Relaxed point defects in CdZn3S4 (I-42m)

Each is one defect in a periodic cell, named by the atoms that it adds and removes. Nearby atoms may have rearranged, and its site needn't be the most stable one. Unless it was free, the lattice is the bulk crystal's, which may come from another functional.

Zn in place of one S atom (Cd6S23Zn19, charge -3, atomic moments summing to 0.5 μB), loosely relaxed in r2SCAN:
48
Lattice="2.758 -8.274 -5.4919 2.758 8.274 -5.4919 8.274 -2.758 5.4919" pbc="T T T"
Zn 5.494 2.51 -8.366
Zn 5.538 -2.613 -8.32
S 4.198 -4.122 -7.161
S 6.87 -1.345 -6.863
S 4.145 1.259 -6.805
Zn 5.132 -6.002 -6.043
Cd 2.781 -2.925 -5.456
Zn 5.539 -0.037 -5.481
Cd 2.736 2.796 -5.435
Cd 8.175 -2.884 -5.316
Zn 11.188 -0.021 -5.34
Cd 3.041 -7.514 -5.088
S 12.419 -4.054 -4.144
S 4.229 -1.372 -4.073
S 6.91 1.278 -4.092
S 4.237 4.274 -4.075
S 6.651 -4.382 -3.951
S 9.77 -1.335 -4.003
Zn 4.857 -6.339 -3.743
Zn 5.628 2.815 -2.871
Zn 2.729 -0.1 -2.777
Zn 5.6 -8.235 -2.69
Zn 8.228 -5.533 -2.677
Zn 5.486 -2.817 -2.673
Zn 11.074 -2.812 -2.711
Zn 8.312 -0.02 -2.72
S 4.195 1.419 -1.72
S 9.569 -9.56 -1.465
S 9.601 -4.099 -1.394
S 3.977 -4.005 -1.36
S 6.959 -1.444 -1.415
S 9.553 1.497 -1.406
S 6.964 4.085 -1.436
S 1.375 -1.308 -1.34
S 7.15 -7.02 -1.244
Cd 5.538 -5.493 -0.104
Zn 8.278 -2.765 -0.004
Zn 2.737 -2.629 -0.01
Cd 5.392 0.043 0.021
Zn 8.308 2.86 0.041
S 6.98 -4.059 1.432
S 6.923 1.527 1.382
S 4.112 -1.512 1.498
S 9.534 -1.456 1.456
S 9.544 -6.888 1.62
Zn 8.165 0.038 2.696
Zn 8.29 -5.4 2.844
Zn 5.56 -2.768 2.769
